Relaxed surfaces of Al6Si6La3O10Th4Ca (R3m)

Miller indices refer to the conventional cell with roughly a = 4.1 Å, c = 113.6 Å. A slab's termination, or an adsorbate's site, needn't be the most stable one. Unless it was free, the lattice is the bulk crystal's, which may come from another functional.

A (0 1 -1 14) slab (24 Al, 4 Ca, 12 La, 40 O, 24 Si and 16 Th atoms), relaxed in r2SCAN with the first 50 atoms held:
120
Lattice="4.0698 0 0 0 41.2278 0 0 0 27.8693" pbc="T T F"
O 0 7.362 11.64
O 2.035 10.684 11.804
Al 2.035 16.536 11.788
Si 0 31.36 11.831
La 0 37.397 11.896
La 2.035 29.077 12.119
Si 2.035 34.867 12.076
Th 2.035 40.707 12.054
Th 0 2.832 12.232
Si 2.035 23.308 12.172
Th 2.035 6.19 12.412
Si 0 26.809 12.414
Ca 0 21.078 12.483
Th 0 9.543 12.589
Si 0 15.355 12.556
La 2.035 12.851 12.747
Si 2.035 18.898 12.816
O 0 39.551 12.833
Al 0 33.706 12.852
O 2.035 1.644 12.996
O 0 5.004 13.177
Al 2.035 25.645 13.189
O 2.035 8.357 13.354
O 0 11.759 13.553
Al 0 17.722 13.585
Al 0 31.107 14.284
O 0 37.064 14.313
O 2.035 40.471 14.514
Al 2.035 23.039 14.617
O 0 2.595 14.691
O 2.035 5.956 14.872
O 0 9.277 15.036
Al 0 15.13 15.02
Si 2.035 29.954 15.063
La 2.035 35.991 15.128
Si 0 33.461 15.308
Th 0 39.301 15.286
Si 0 21.902 15.404
La 0 27.671 15.351
Th 2.035 1.425 15.464
Th 0 4.784 15.644
Si 2.035 25.403 15.646
Ca 2.035 19.672 15.715
Th 2.035 8.137 15.821
Si 2.035 13.949 15.787
La 0 11.445 15.979
Si 0 17.492 16.048
Al 2.035 32.3 16.084
O 2.035 38.145 16.065
O 0 0.237 16.228
Al 0 34.079 8.077
O 0 39.985 8.069
O 2.035 2.072 8.217
O 0 5.378 8.408
Al 2.035 25.996 8.433
Si 2.035 32.829 8.445
O 2.035 8.713 8.587
La 2.035 38.925 8.637
O 0 12.003 8.739
Si 0 36.376 8.678
Al 0 17.966 8.837
Si 0 24.771 8.833
Th 0 0.889 8.945
Si 2.035 28.364 8.915
La 0 30.621 8.91
Th 2.035 4.193 9.104
Si 2.035 16.694 9.216
Ca 2.035 22.553 9.245
Th 0 7.52 9.286
Si 0 20.316 9.382
Th 2.035 10.844 9.46
La 0 14.125 9.569
Al 2.035 35.265 9.609
O 2.035 41.002 9.708
O 0 3.05 9.876
Al 0 27.248 9.935
O 2.035 6.381 10.049
O 0 9.714 10.223
Al 2.035 19.212 10.338
O 2.035 13.146 10.366
Al 2.035 32.552 10.973
O 2.035 38.484 11.06
O 0 0.655 11.298
Al 0 24.492 11.344
O 2.035 3.996 11.465
O 2.035 3.61 16.41
Al 0 24.217 16.497
O 0 6.951 16.576
O 2.035 10.343 16.815
Al 2.035 16.28 16.867
Al 2.035 29.555 17.546
O 2.035 35.675 17.51
O 0 39.118 17.65
O 2.035 1.223 17.823
Al 0 21.487 17.867
O 0 4.557 17.999
O 2.035 7.833 18.168
Al 2.035 13.596 18.256
La 0 34.703 18.301
Th 2.035 37.989 18.413
Th 0 0.09 18.587
La 2.035 26.172 18.559
Si 0 28.463 18.574
Si 2.035 32.104 18.631
Th 2.035 3.42 18.771
Si 2.035 20.384 18.817
Th 0 6.728 18.93
Ca 0 18.178 18.984
Si 0 23.945 19.025
Al 0 30.854 19.01
O 0 36.826 19.13
La 2.035 9.925 19.231
Si 0 12.476 19.183
O 2.035 40.115 19.285
Si 2.035 16.043 19.404
Al 2.035 22.699 19.389
O 0 2.224 19.464
O 2.035 5.533 19.659
O 0 8.854 19.801
Al 0 14.782 19.782

A (0 1 -1 11) slab (24 Al, 4 Ca, 12 La, 40 O, 24 Si and 16 Th atoms), relaxed in r2SCAN with the first 48 atoms held:
120
Lattice="4.0698 0 0 2.0349 39.9526 0 0 0 29.6397" pbc="T T F"
La 4.07 19.273 12.409
Th 2.035 15.962 12.519
Al 2.035 37.593 12.464
Th 4.07 12.606 12.614
Th 2.035 9.244 12.706
Th 4.07 5.888 12.8
La 2.035 2.577 12.91
Al 2.035 24.196 12.851
Si 4.07 0.069 13.294
O 2.035 18.249 13.301
Si 4.07 36.506 13.334
O 4.07 14.842 13.378
Al 4.07 29.579 13.449
O 2.035 11.487 13.473
O 4.07 8.122 13.564
O 2.035 4.799 13.67
La 2.035 34.254 13.806
Al 4.07 38.928 14.162
Si 2.035 28.509 14.325
Si 4.07 32.018 14.283
Al 2.035 21.728 14.49
Ca 4.07 26.311 14.815
O 2.035 15.896 14.98
O 4.07 12.572 15.085
Al 2.035 30.921 15.15
O 2.035 9.208 15.177
O 2.035 2.44 15.347
O 4.07 5.853 15.271
Si 2.035 24.165 15.323
Si 4.07 20.613 15.351
La 2.035 18.133 15.744
Al 4.07 36.453 15.799
Th 2.035 11.466 15.949
Th 4.07 14.822 15.854
Th 4.07 8.104 16.041
Th 2.035 4.748 16.135
La 4.07 1.437 16.245
Al 4.07 23.055 16.186
O 4.07 17.109 16.636
Si 4.07 38.882 16.63
O 2.035 13.702 16.713
Si 2.035 35.366 16.669
O 4.07 10.346 16.808
Al 2.035 28.439 16.784
O 2.035 6.982 16.899
O 4.07 3.659 17.005
La 4.07 33.114 17.141
Al 2.035 37.788 17.497
Al 2.035 24.097 8.016
Ca 4.07 28.722 8.255
Si 2.035 26.491 8.391
O 2.035 18.086 8.475
Si 4.07 22.845 8.464
O 4.07 14.8 8.594
O 2.035 11.461 8.689
O 4.07 8.15 8.768
O 2.035 4.832 8.89
La 2.035 20.274 9.119
Th 4.07 16.998 9.29
Th 2.035 13.671 9.391
Al 4.07 25.449 9.446
Al 4.07 38.882 9.397
La 4.07 3.825 9.541
Th 4.07 10.343 9.478
Th 2.035 7.036 9.589
Si 2.035 1.275 9.785
Al 2.035 30.766 9.879
Si 2.035 37.668 9.903
O 4.07 19.371 9.99
O 2.035 15.927 10.147
O 4.07 12.597 10.241
O 2.035 9.262 10.34
O 4.07 5.981 10.44
La 4.07 35.449 10.468
Si 2.035 33.246 10.67
Al 4.07 0.246 10.806
Al 4.07 22.888 11.028
Si 4.07 29.743 10.99
Ca 2.035 27.525 11.421
O 4.07 17.028 11.633
Al 4.07 32.175 11.704
O 4.07 10.338 11.847
O 2.035 13.693 11.754
Si 2.035 21.76 11.946
Si 4.07 25.297 11.934
O 4.07 3.581 11.994
O 2.035 6.995 11.952
Si 4.07 27.389 17.727
Si 2.035 30.864 17.69
Al 4.07 20.494 17.831
O 4.07 14.721 18.215
O 2.035 11.432 18.313
O 4.07 8.091 18.412
Ca 2.035 25.169 18.369
O 2.035 4.757 18.506
O 4.07 1.319 18.64
Si 4.07 22.996 18.727
Al 4.07 29.733 18.663
Si 2.035 19.437 18.842
Th 2.035 13.683 19.067
La 4.07 16.902 19.098
Th 4.07 10.368 19.176
Al 2.035 35.197 19.181
Th 2.035 7.034 19.262
Al 2.035 21.795 19.263
Th 4.07 3.705 19.358
La 2.035 0.426 19.521
O 2.035 15.872 19.752
O 4.07 12.542 19.885
O 2.035 9.225 19.963
O 4.07 5.884 20.057
Si 2.035 37.829 20.057
O 2.035 2.596 20.173
Al 4.07 27.102 20.247
Si 4.07 34.202 20.285
La 2.035 31.867 20.523
Al 4.07 36.608 20.529
Si 4.07 29.807 21.206
Si 2.035 26.129 21.267
Al 2.035 28.484 21.559

A (0001) slab (6 Al, 1 Ca, 3 La, 10 O, 6 Si and 4 Th atoms), relaxed in r2SCAN with the first 21 atoms held:
30
Lattice="4.0698 0 0 -2.0349 3.5246 0 0 0 51.761" pbc="T T F"
Al 0 2.35 13.301
Si 0 0 14.072
Ca 2.035 1.175 15.938
Si 0 2.35 17.859
Al 0 0 18.588
Al 0 2.35 20.408
Si 0 0 21.166
La 2.035 1.175 23.128
Si 0 2.35 25.107
Al 0 0 25.853
Al 0 2.35 27.666
Si 0 0 28.42
La 2.035 1.175 30.668
O 0 2.35 31.328
O 2.035 1.175 33.017
Th 0 2.35 33.766
O 0 0 34.532
O 0 2.35 36.127
Th 0 0 36.912
O 2.035 1.175 37.676
O 0 0 39.281
O 0 0 7.953
La 2.035 1.175 8.502
Si 0 2.35 10.722
Al 0 0 11.489
Th 2.035 1.175 40.058
O 0 2.35 40.858
O 2.035 1.175 42.379
Th 0 2.35 43.17
O 0 0 43.861

A (01-18) slab (18 Al, 3 Ca, 9 La, 30 O, 18 Si and 12 Th atoms), relaxed in r2SCAN with the first 45 atoms held:
90
Lattice="4.0698 0 0 0 38.9555 0 0 0 29.1917" pbc="T T F"
Si 2.035 0.611 12.244
O 2.035 20.023 12.228
Si 0 24.755 12.193
O 0 16.721 12.617
La 2.035 22.317 12.798
Al 0 27.26 12.816
Al 2.035 3.095 12.861
La 0 37.363 12.907
O 2.035 13.376 12.996
Al 2.035 32.674 12.952
Th 0 19.028 13.191
O 0 10.042 13.378
Th 2.035 15.693 13.572
Si 2.035 35.176 13.574
O 2.035 6.648 13.745
O 0 21.374 13.774
Si 0 31.683 13.916
Th 0 12.351 13.952
O 2.035 17.986 14.142
Th 2.035 9.015 14.333
O 0 14.651 14.524
Al 0 34.157 14.531
Ca 2.035 29.536 14.593
Al 2.035 0.769 14.704
La 0 5.725 14.726
Al 0 24.941 14.661
O 2.035 11.306 14.903
Si 2.035 3.26 15.324
O 0 8.005 15.293
Si 0 27.441 15.282
O 0 19.173 15.648
Si 2.035 23.904 15.614
Si 0 38.716 15.664
O 2.035 15.87 16.038
La 0 21.467 16.218
Al 2.035 26.409 16.237
Al 0 2.244 16.282
La 2.035 36.513 16.327
O 0 12.526 16.417
Al 0 31.824 16.372
Th 2.035 18.178 16.611
O 2.035 9.191 16.798
Th 0 14.842 16.993
Si 0 34.326 16.994
O 0 5.798 17.165
Al 0 26.766 8.101
Si 0 29.163 8.282
Si 2.035 25.465 8.602
O 0 20.796 8.983
Al 2.035 28.149 9.331
O 2.035 17.527 9.388
La 0 23.038 9.438
O 0 14.204 9.766
Th 2.035 19.794 9.889
O 2.035 10.907 10.129
Th 0 16.488 10.268
O 2.035 22.193 10.403
O 0 7.603 10.548
Th 2.035 13.172 10.638
O 0 18.791 10.827
Th 0 9.873 11.03
Al 2.035 25.777 11.111
Ca 0 30.32 11.061
O 2.035 15.474 11.211
La 2.035 6.653 11.276
Al 0 1.737 11.534
O 0 12.156 11.602
Si 0 4.105 11.774
Si 2.035 28.266 11.838
O 2.035 8.888 11.984
O 2.035 20.47 17.004
Th 2.035 11.532 17.308
Si 2.035 30.834 17.362
O 0 17.095 17.514
Th 0 8.227 17.678
O 2.035 13.78 17.858
La 2.035 4.975 18.102
Ca 0 28.778 18.063
Al 2.035 33.276 18.08
O 0 10.456 18.202
Al 0 38.717 18.191
O 2.035 7.168 18.599
Si 0 2.429 18.829
Al 2.035 1.262 19.421
Si 2.035 37.789 19.369
La 0 35.503 19.795
Al 2.035 30.713 19.883
Si 2.035 33.437 20.612
Si 0 29.76 20.912
Al 0 32.143 21.051
